Relaxed structures from a DFT study of interstitial H near the interface of amorphous HfO2 on amorphous Al2O3

They can include metastable forms and reference structures, such as a clean host or a free molecule. Learned potentials proposed many of the starting structures, and made any amorphous part.

A periodic cell (Al52HHf40O158, charge -2, net moment 1 μB), relaxed in r2SCAN:
251
Lattice="11 0 0 0 11 0 0 0 23.3476" pbc="T T T"
Al 3.301 7.159 0.032
O 0.749 4.508 0.124
Al 7.792 5.699 0.051
O 9.601 3.174 0.325
Hf 0.021 6.508 0.34
Hf 1.199 9.49 0.293
O 2.433 0.148 0.48
Hf 4.742 2.273 0.451
O 3.762 5.453 0.519
O 7.027 7.211 0.642
Hf 8.246 1.8 0.884
Hf 4.471 9.997 1.003
Hf 7.99 8.907 1.11
O 1.727 7.614 1.174
O 9.929 8.119 1.213
O 4.386 7.836 1.351
O 8.517 10.887 1.438
O 1.044 1.946 1.594
O 7.429 4.963 1.648
Hf 5.347 5.824 1.853
O 6.244 9.788 1.86
O 4.369 1.107 1.995
O 5.027 3.743 1.953
O 10.074 5.521 1.996
Hf 10.798 3.569 2.115
H 9.629 1.961 2.272
O 0.786 9.889 2.281
O 6.978 1.727 2.593
Hf 2.298 0.739 2.724
O 3.342 9.921 2.667
O 1.44 4.314 2.992
Hf 2.819 7.984 3.094
Hf 10.562 8.454 3.168
O 8.372 9.037 3.206
O 3.768 6.242 3.261
Hf 8.388 5.289 3.423
Hf 7.294 10.892 3.413
O 6.495 6.465 3.519
Hf 5.25 2.643 3.67
O 1.05 7.228 3.691
O 9.482 3.632 3.798
O 3.42 1.841 4.101
O 9.389 6.989 4.183
O 1.187 0.845 4.394
O 6.946 3.933 4.381
Hf 2.455 5.042 4.442
O 8.893 0.53 4.519
O 4.402 4.259 4.575
O 6.271 9.7 4.742
Hf 7.408 7.914 4.767
O 3.184 8.439 4.999
O 10.722 9.188 5.024
O 6.381 1.49 5.101
Hf 8.32 2.487 5.102
Hf 10.714 0.151 5.504
O 1.797 3.465 5.519
Hf 5.69 5.491 5.65
O 7.739 5.974 5.677
O 5.689 7.505 5.897
O 4.115 0.214 6.05
O 1.437 6.053 6.021
Hf 4.602 9.251 6.05
Hf 2.595 1.62 6.06
O 10.114 5.125 6.141
Hf 10.621 7.172 6.056
O 10.236 2.059 6.226
O 8.497 8.604 6.242
O 1.386 0.038 6.802
O 3.902 5.579 6.813
O 4.279 2.778 6.86
O 8.093 3.211 6.915
Hf 0.638 4.109 7.036
Hf 5.578 1.219 7.194
O 0.956 8.214 7.316
O 7.664 0.858 7.4
O 9.88 10.604 7.444
O 6.337 5.017 7.545
Hf 8.458 5.125 7.486
Hf 7.904 9.856 7.592
Hf 2.574 6.924 7.719
O 5.844 10.106 7.683
O 1.66 2.451 7.811
O 9.658 6.922 7.821
O 3.701 8.671 7.894
Hf 9.345 1.763 8.146
Hf 0.651 9.954 8.346
O 10.071 3.789 8.423
Hf 4.7 4.167 8.405
O 1.476 5.323 8.422
O 3.854 0.775 8.637
O 5.867 2.483 8.822
O 8.195 8.915 9.249
O 0.054 0.936 9.325
O 4.05 5.985 9.364
O 8.397 5.497 9.536
Hf 4.305 9.934 9.46
Hf 2.215 1.69 9.608
O 3.177 3.567 9.693
Hf 9.43 7.318 9.831
O 2.115 10.338 9.756
O 2.033 7.317 9.909
O 10.904 8.79 9.899
O 8.682 2.288 9.977
O 5.775 8.501 10.089
Hf 2.119 5.273 10.344
O 5.923 0.017 10.353
Hf 9.576 4.036 10.52
O 0.771 3.767 10.561
Hf 5.619 2.011 10.786
O 5.613 4.066 10.83
Hf 4.616 7.125 10.931
O 10.576 6.052 11.002
Hf 7.352 9.687 11.009
Hf 10.158 0.74 11.214
O 3.753 1.508 11.213
O 3.596 8.903 11.226
Hf 1.489 8.868 11.309
O 8.471 7.933 11.523
O 1.298 1.427 11.57
O 8.236 0.318 11.869
O 3.196 5.995 12.022
O 10.124 2.619 12.06
O 8.292 4.478 12.081
Al 6.554 4.758 12.087
O 6.211 6.516 12.06
O 10.97 10.104 12.135
Al 0.829 3.118 12.215
Al 2.762 1.214 12.687
O 6.483 2.143 12.662
Al 10.746 6.273 12.761
O 1.115 7.451 12.851
Al 7.54 7.399 12.965
O 6.862 9.141 12.971
O 0.6 4.739 13.097
O 2.139 10.483 13.223
Al 8.161 1.389 13.336
O 2.235 2.908 13.338
O 4.264 0.665 13.63
O 9.096 6.371 13.59
Al 2.734 6.652 13.633
O 9.816 0.719 13.78
O 6.607 4.605 13.883
Al 0.347 10.691 13.875
Al 8.397 4.579 13.986
O 3.558 8.222 14.004
Al 5.641 1.593 14.137
Al 3.594 10.047 14.248
O 8.676 2.849 14.318
O 7.024 0.538 14.533
O 4.387 5.888 14.483
Al 6.861 9.768 14.631
Al 1.533 4.084 14.654
O 6.778 7.327 14.731
O 0.891 1.218 14.899
Al 10.244 2.118 14.949
Al 4.927 7.557 15.008
Al 5.393 4.625 15.131
O 1.954 5.841 15.063
O 10.867 9.645 15.231
O 5.21 9.524 15.286
O 5.236 2.81 15.386
O 10.868 3.81 15.376
O 8.251 9.207 15.593
O 8.449 5.214 15.801
O 3.104 10.825 15.776
Al 8.228 7.325 15.872
Al 2.227 1.359 16.026
O 2.441 3.212 15.974
O 9.997 7.089 16.219
Al 9.362 10.43 16.339
O 9.704 1.229 16.379
Al 10.267 5.19 16.437
Al 0.077 8.457 16.513
O 4.328 7.366 16.671
Al 2.295 6.261 16.801
O 5.873 4.903 16.875
Al 4.376 10.301 16.987
Al 5.533 2.393 17.151
O 1.646 7.923 17.154
Al 7.654 4.667 17.32
O 5.322 0.724 17.368
O 7.274 2.852 17.367
O 0.745 5.519 17.357
O 7.383 7.186 17.473
Al 8.54 1.655 17.587
O 10.362 9.692 17.644
O 8.031 10.982 17.596
O 2.514 1.556 17.736
Al 2.573 3.394 17.77
Al 5.636 7.624 17.806
O 9.609 4.379 17.932
O 3.218 5.182 17.885
O 5.548 9.339 18.025
O 2.982 10.062 18.19
O 4.438 3.172 18.397
Al 4.929 4.981 18.456
Al 2.134 8.655 18.694
Al 6.886 10.271 18.691
O 1.194 3.546 18.936
Al 0.183 5.054 19.027
O 7.638 5.138 19.055
Al 2.729 0.502 19.233
O 9.172 2.05 19.153
O 5.338 6.585 19.165
Al 8.032 6.99 19.26
Al 10.713 10.365 19.251
O 0.893 0.619 19.536
O 9.749 6.915 19.521
O 7.679 8.882 19.493
Al 8.83 3.847 19.577
O 0.705 8.981 19.701
O 3.088 7.914 19.939
O 1.136 6.263 19.971
O 6.735 0.439 20.095
Al 1.044 2.292 20.169
O 2.796 1.991 20.263
O 5.376 4.439 20.269
Al 4.013 3.217 20.41
O 9.472 10.765 20.407
O 10.275 4.276 20.515
Al 0.022 7.556 20.508
O 3.807 10.644 20.532
Al 8.301 1.282 20.559
O 7.857 3.046 20.848
Al 2.71 6.311 20.794
Al 5.752 6.085 20.99
O 7.274 6.991 20.969
O 2.998 4.534 21.116
Al 4.009 8.881 21.14
Al 7.272 8.72 21.198
Al 5.315 0.302 21.264
O 5.109 2.24 21.429
O 5.689 9.375 21.51
Al 6.435 3.473 21.693
O 4.349 6.964 21.717
O 0.525 2.432 21.862
O 0.087 8.108 22.222
Al 9.532 10.606 22.163
O 8.501 1.005 22.323
Al 10.415 3.922 22.288
O 6.438 5.096 22.407
O 1.949 6.357 22.429
O 8.383 9.276 22.456
O 9.44 5.63 22.697
O 3.131 8.956 22.763
Al 2.506 4.565 22.905
O 0.086 10.956 22.863
O 5.191 0.365 23.041
Al 1.408 1.569 23.227
O 2.883 2.802 23.188
O 6.66 2.723 23.336

A periodic cell (Al52HHf40O158, charge -1), relaxed in r2SCAN:
251
Lattice="11 0 0 0 11 0 0 0 23.3476" pbc="T T T"
Al 7.801 5.695 0.03
Al 3.31 7.149 0.026
O 0.754 4.5 0.127
O 9.607 3.177 0.325
Hf 0.036 6.506 0.315
Hf 1.205 9.482 0.298
O 2.442 0.141 0.494
Hf 4.741 2.267 0.451
O 3.767 5.443 0.522
O 7.053 7.211 0.629
Hf 8.255 1.809 0.882
Hf 4.486 9.984 0.995
Hf 8.018 8.897 1.096
O 1.74 7.606 1.174
O 9.973 8.142 1.198
O 4.398 7.825 1.345
O 8.519 10.893 1.449
O 1.051 1.939 1.602
O 7.441 4.964 1.634
Hf 5.36 5.813 1.841
O 6.266 9.771 1.84
O 4.392 1.112 2.008
O 5.038 3.739 1.96
O 10.09 5.543 1.992
Hf 10.818 3.577 2.105
H 9.638 1.976 2.28
O 0.824 9.873 2.304
O 7.019 1.739 2.645
Hf 2.311 0.726 2.724
O 3.38 9.919 2.672
O 1.455 4.308 2.999
Hf 2.849 7.982 3.08
Hf 10.605 8.406 3.159
O 8.404 9.024 3.193
O 3.804 6.242 3.272
Hf 8.403 5.307 3.399
Hf 7.331 10.872 3.373
O 6.513 6.478 3.509
Hf 5.25 2.64 3.675
O 1.097 7.188 3.687
O 9.505 3.663 3.795
O 3.426 1.829 4.114
O 9.411 6.991 4.197
O 1.198 0.843 4.402
O 6.959 3.957 4.364
Hf 2.458 5.067 4.437
O 8.886 0.53 4.541
O 4.406 4.251 4.58
O 6.279 9.719 4.715
Hf 7.421 7.927 4.757
O 3.192 8.438 4.996
O 10.751 9.172 5.016
Hf 8.328 2.507 5.056
O 6.378 1.549 5.181
Hf 10.718 0.135 5.489
O 1.818 3.489 5.54
Hf 5.697 5.509 5.614
O 7.748 5.995 5.676
O 5.705 7.525 5.892
O 1.433 6.067 6.032
Hf 4.612 9.268 6.021
O 4.11 0.228 6.078
Hf 2.582 1.623 6.058
Hf 10.604 7.203 6.085
O 10.263 2.074 6.19
O 10.118 5.167 6.184
O 8.501 8.644 6.231
O 1.38 0.034 6.817
O 3.908 5.599 6.786
O 4.251 2.779 6.882
O 8.127 3.209 6.894
Hf 0.66 4.152 7.038
Hf 5.591 1.244 7.188
O 0.951 8.21 7.338
O 9.876 10.639 7.436
O 7.684 0.863 7.538
O 6.341 5.005 7.507
Hf 8.448 5.145 7.481
Hf 7.899 9.87 7.603
Hf 2.602 6.936 7.699
O 5.853 10.122 7.673
O 1.601 2.446 7.837
O 9.578 7.001 7.842
O 3.708 8.688 7.871
Hf 9.4 1.822 8.081
O 10.069 3.824 8.421
Hf 4.712 4.167 8.38
O 1.471 5.371 8.439
Hf 0.642 9.951 8.359
O 3.863 0.812 8.671
O 5.891 2.502 8.822
O 4.077 5.963 9.341
O 10.99 0.85 9.37
O 8.37 9.264 9.387
Hf 4.29 9.954 9.433
O 8.392 5.515 9.534
Hf 2.204 1.689 9.617
O 3.191 3.552 9.675
O 2.118 10.359 9.745
Hf 9.424 7.364 9.862
O 10.972 8.724 9.919
O 8.829 2.216 9.992
O 2.175 7.335 9.961
O 5.787 8.486 10.033
Hf 2.169 5.262 10.332
O 5.877 0.017 10.383
Hf 9.576 4.072 10.516
O 0.784 3.79 10.559
Hf 5.546 2.024 10.776
O 5.583 4.058 10.841
Hf 4.553 7.156 10.906
O 10.538 6.073 11.006
Hf 7.232 9.652 11.072
O 3.699 1.522 11.239
O 3.638 8.977 11.243
Hf 10.196 0.849 11.284
Hf 1.518 8.902 11.346
O 8.381 7.906 11.503
O 1.273 1.456 11.597
O 8.269 0.28 11.767
O 3.207 5.976 12.03
O 10.151 2.706 12.11
O 8.258 4.471 12.052
Al 6.521 4.783 12.073
O 6.152 6.532 12.054
O 10.974 10.125 12.107
Al 0.857 3.182 12.23
O 6.465 2.08 12.631
Al 2.738 1.22 12.722
Al 10.745 6.294 12.767
O 1.115 7.469 12.847
Al 7.499 7.365 12.982
O 6.825 9.121 13.007
O 0.635 4.787 13.097
O 2.125 10.464 13.209
Al 8.118 1.355 13.299
O 2.238 2.925 13.356
O 4.238 0.658 13.647
O 9.076 6.363 13.57
Al 2.735 6.63 13.641
O 9.817 0.737 13.691
O 6.587 4.601 13.861
Al 0.334 10.674 13.868
Al 8.376 4.557 13.971
O 3.547 8.209 14.001
Al 5.626 1.576 14.136
O 8.631 2.821 14.288
Al 3.575 10.031 14.255
O 7.015 0.507 14.508
O 4.371 5.878 14.491
Al 1.527 4.09 14.674
O 6.758 7.307 14.742
Al 6.835 9.747 14.669
O 0.87 1.204 14.88
Al 10.217 2.115 14.91
Al 4.906 7.543 15.021
Al 5.386 4.619 15.127
O 1.946 5.842 15.076
O 10.833 9.635 15.215
O 10.839 3.807 15.339
O 5.184 9.512 15.299
O 5.229 2.808 15.368
O 8.232 9.187 15.605
O 8.431 5.203 15.786
O 3.062 10.797 15.778
Al 8.213 7.303 15.88
Al 2.197 1.339 16.034
O 2.412 3.196 15.984
O 9.986 7.077 16.208
O 9.661 1.21 16.327
Al 10.251 5.179 16.429
Al 9.339 10.411 16.35
Al 0.067 8.448 16.505
O 4.317 7.359 16.685
Al 2.282 6.252 16.814
O 5.863 4.89 16.871
Al 4.358 10.291 16.989
Al 5.519 2.391 17.137
O 1.633 7.915 17.154
O 5.301 0.722 17.317
Al 7.647 4.651 17.316
O 7.261 2.839 17.353
O 0.729 5.503 17.352
O 7.373 7.173 17.479
Al 8.527 1.645 17.57
O 10.361 9.688 17.637
O 8.024 10.969 17.6
O 2.5 1.54 17.74
Al 2.565 3.379 17.779
Al 5.627 7.621 17.817
O 9.59 4.36 17.915
O 3.208 5.171 17.89
O 5.547 9.34 18.031
O 2.978 10.051 18.197
O 4.43 3.161 18.394
Al 4.922 4.971 18.455
Al 2.128 8.644 18.694
Al 6.896 10.247 18.706
O 1.184 3.537 18.937
Al 0.173 5.047 19.026
O 9.16 2.037 19.138
O 7.631 5.122 19.052
Al 2.725 0.491 19.24
O 5.333 6.574 19.171
Al 10.713 10.358 19.248
Al 8.031 6.968 19.263
O 0.891 0.61 19.545
O 9.752 6.885 19.509
O 7.686 8.86 19.501
Al 8.823 3.83 19.57
O 0.696 8.97 19.693
O 3.083 7.906 19.941
O 1.136 6.25 19.968
O 6.734 0.426 20.096
Al 1.042 2.284 20.172
O 2.795 1.984 20.264
O 5.377 4.426 20.269
Al 4.014 3.207 20.411
O 9.47 10.761 20.402
O 10.269 4.26 20.507
Al 0.02 7.543 20.497
O 3.809 10.636 20.535
Al 8.3 1.274 20.556
O 7.857 3.034 20.849
Al 2.71 6.301 20.79
Al 5.748 6.073 20.99
O 7.277 6.973 20.976
O 2.999 4.525 21.118
Al 4.009 8.873 21.139
Al 7.274 8.703 21.207
Al 5.316 0.294 21.265
O 5.11 2.231 21.433
O 5.691 9.364 21.517
Al 6.435 3.462 21.693
O 4.349 6.956 21.718
O 0.526 2.425 21.866
O 0.096 8.099 22.21
Al 9.545 10.605 22.155
O 8.511 1.003 22.326
Al 10.419 3.914 22.281
O 6.432 5.085 22.413
O 1.952 6.346 22.43
O 8.397 9.274 22.45
O 9.452 5.623 22.686
O 3.133 8.95 22.765
Al 2.511 4.555 22.905
O 0.095 10.95 22.869
O 5.194 0.362 23.043
Al 1.41 1.56 23.232
O 2.883 2.793 23.192
O 6.662 2.713 23.344

A periodic cell (Al52HHf40O158, charge +1), relaxed in r2SCAN:
251
Lattice="11 0 0 0 11 0 0 0 23.3476" pbc="T T T"
Al 3.35 7.202 0.009
O 0.761 4.55 0.137
Hf 0.054 6.586 0.241
Hf 1.217 9.551 0.314
Hf 4.687 2.317 0.42
O 2.42 0.222 0.489
O 9.651 3.138 0.482
O 3.77 5.49 0.534
O 7.076 7.207 0.66
Hf 8.153 1.937 0.771
Hf 4.516 10.05 0.959
Hf 8.011 8.858 1.095
O 1.717 7.676 1.188
O 9.965 8.175 1.162
O 4.45 7.867 1.342
O 8.872 0.025 1.505
O 7.515 4.932 1.584
O 0.959 1.958 1.658
O 6.397 9.975 1.724
Hf 5.379 5.812 1.845
H 9.807 10.977 1.78
O 5.074 3.753 1.947
O 4.398 1.14 1.982
O 10.218 5.668 2.027
Hf 0.095 3.808 2.149
O 0.696 9.966 2.27
O 7.069 1.717 2.538
O 3.329 9.938 2.578
Hf 2.333 0.764 2.741
O 1.671 4.411 3.042
Hf 2.94 7.972 3.059
Hf 10.687 8.295 3.122
O 8.392 9.061 3.161
Hf 8.441 5.252 3.347
O 3.94 6.258 3.32
O 9.568 3.476 3.522
O 6.618 6.456 3.466
Hf 7.339 10.902 3.469
Hf 5.307 2.627 3.648
O 1.218 7.182 3.693
O 3.492 1.826 4.119
O 9.416 6.97 4.168
O 7.099 3.926 4.318
O 1.269 0.853 4.436
O 8.999 0.546 4.45
O 4.524 4.208 4.612
Hf 2.62 5.149 4.621
Hf 7.456 7.913 4.734
O 6.312 9.719 4.724
O 3.234 8.549 4.92
O 10.78 9.133 4.946
Hf 8.428 2.495 5.047
O 6.502 1.469 5.057
Hf 10.787 0.075 5.483
O 1.915 3.502 5.563
Hf 5.71 5.533 5.657
O 7.747 6.016 5.722
O 5.76 7.564 5.868
O 1.319 6.041 6.039
Hf 4.627 9.26 6.048
O 4.194 0.25 6.063
Hf 2.642 1.614 6.098
O 10.05 5.07 6.11
Hf 10.522 7.173 6.085
O 10.29 2.064 6.173
O 8.576 8.605 6.206
O 3.804 5.865 6.453
O 1.428 10.997 6.817
O 8.087 3.155 6.892
O 4.369 2.799 6.985
Hf 0.634 4.11 7.006
Hf 5.649 1.212 7.205
O 0.908 8.196 7.309
O 9.91 10.604 7.4
O 7.732 0.801 7.481
O 6.277 5.001 7.527
Hf 8.425 5.09 7.482
Hf 7.93 9.814 7.591
Hf 2.535 6.938 7.67
O 5.887 10.093 7.687
O 1.606 2.409 7.819
O 9.576 6.917 7.846
O 3.687 8.68 7.846
Hf 9.427 1.778 8.082
O 10.06 3.789 8.403
O 1.492 5.308 8.395
Hf 0.652 9.926 8.37
O 3.873 0.766 8.637
Hf 4.886 4.014 8.64
O 6.006 2.33 8.93
O 4.118 5.887 9.294
O 10.992 0.806 9.361
O 8.402 9.237 9.38
Hf 4.283 9.91 9.429
O 8.375 5.464 9.53
Hf 2.216 1.646 9.607
O 3.177 3.505 9.669
O 2.128 10.336 9.745
O 2.202 7.292 9.905
Hf 9.427 7.315 9.866
O 10.988 8.675 9.914
O 8.85 2.166 9.982
O 5.798 8.439 10.011
Hf 2.174 5.223 10.293
O 5.855 10.928 10.417
O 0.775 3.776 10.548
Hf 9.575 4.036 10.52
O 5.617 3.972 10.78
Hf 5.617 1.874 10.886
Hf 4.552 7.112 10.864
O 10.526 6.034 11.003
Hf 7.251 9.592 11.072
O 3.725 1.487 11.224
O 3.634 8.927 11.222
Hf 10.192 0.826 11.293
Hf 1.518 8.871 11.35
O 8.371 7.848 11.491
O 1.29 1.437 11.575
O 8.243 0.266 11.768
O 8.245 4.417 12.045
O 3.206 5.943 11.998
O 6.141 6.471 12.026
O 10.162 2.681 12.107
Al 6.511 4.724 12.062
O 10.985 10.104 12.102
Al 0.871 3.161 12.22
Al 2.751 1.202 12.716
O 6.481 2.081 12.703
Al 10.741 6.259 12.766
O 1.112 7.437 12.819
Al 7.483 7.308 12.976
O 6.834 9.077 12.999
O 0.64 4.76 13.093
O 2.133 10.454 13.216
Al 8.13 1.321 13.333
O 2.25 2.902 13.348
O 4.269 0.631 13.618
O 9.066 6.318 13.559
Al 2.741 6.603 13.619
O 9.827 0.718 13.684
O 6.572 4.565 13.858
Al 0.343 10.661 13.874
Al 8.365 4.529 13.98
O 3.542 8.191 13.987
Al 5.632 1.538 14.193
O 8.637 2.797 14.301
Al 3.588 10.017 14.255
O 7.023 0.464 14.53
O 4.366 5.848 14.473
Al 1.522 4.093 14.666
O 6.747 7.285 14.737
Al 6.83 9.699 14.666
O 0.873 1.2 14.88
Al 10.229 2.11 14.914
Al 4.889 7.516 15.008
Al 5.373 4.589 15.133
O 1.941 5.845 15.064
O 10.825 9.63 15.215
O 10.838 3.806 15.345
O 5.175 9.491 15.298
O 5.226 2.769 15.417
O 8.222 9.168 15.619
O 8.419 5.191 15.795
O 3.102 10.846 15.768
Al 8.203 7.291 15.883
Al 2.196 1.361 16.03
O 2.412 3.211 15.976
O 9.974 7.069 16.206
O 9.67 1.211 16.332
Al 10.251 5.182 16.43
Al 9.319 10.412 16.351
Al 0.048 8.445 16.505
O 4.28 7.322 16.669
Al 2.295 6.274 16.8
O 5.845 4.889 16.877
Al 4.333 10.312 17.008
Al 5.521 2.379 17.191
O 1.62 7.929 17.154
Al 7.629 4.675 17.334
O 0.735 5.514 17.347
O 5.344 0.697 17.428
O 7.257 2.856 17.384
O 7.346 7.165 17.475
Al 8.536 1.666 17.568
O 10.335 9.685 17.637
O 8.016 10.994 17.597
O 2.493 1.568 17.741
Al 2.532 3.407 17.768
Al 5.597 7.615 17.794
O 9.593 4.394 17.942
O 3.191 5.18 17.903
O 5.489 9.322 18.02
O 2.938 10.092 18.192
O 4.41 3.168 18.422
Al 4.901 4.986 18.448
Al 6.805 10.317 18.646
Al 2.105 8.676 18.683
O 1.169 3.558 18.946
Al 0.167 5.062 19.019
O 9.148 2.061 19.149
O 7.617 5.147 19.078
Al 2.672 0.528 19.242
O 5.309 6.593 19.169
Al 10.675 10.387 19.233
Al 7.999 7.017 19.256
O 0.838 0.652 19.539
O 9.714 6.941 19.512
O 7.616 8.918 19.472
Al 8.822 3.858 19.583
O 0.682 9.017 19.689
O 3.059 7.945 19.943
O 1.106 6.278 19.977
O 6.698 0.467 20.087
Al 0.982 2.319 20.186
O 2.734 2.008 20.299
O 5.351 4.459 20.268
Al 3.959 3.235 20.38
O 9.44 10.787 20.413
Al 8.265 1.29 20.538
O 10.268 4.267 20.537
Al 10.998 7.59 20.463
O 3.779 10.671 20.523
Al 2.689 6.343 20.776
O 7.854 3.058 20.877
Al 5.732 6.128 20.966
O 7.26 7.035 20.99
O 2.982 4.568 21.126
Al 3.99 8.923 21.127
Al 5.277 0.347 21.236
Al 7.241 8.777 21.179
O 5.058 2.278 21.414
O 5.662 9.42 21.549
Al 6.375 3.53 21.603
O 4.339 7.004 21.716
O 0.469 2.447 21.902
O 0.07 8.143 22.182
Al 9.525 10.621 22.152
O 8.436 0.998 22.343
Al 10.388 3.919 22.328
O 6.406 5.13 22.394
O 1.959 6.406 22.441
O 8.351 9.318 22.473
O 9.452 5.583 22.715
O 3.151 9.008 22.787
Al 2.516 4.614 22.899
O 0.057 10.986 22.892
O 5.162 0.44 23.014
O 2.824 2.851 23.241
Al 1.351 1.604 23.263
O 6.616 2.783 23.275
Al 7.79 5.706 23.333
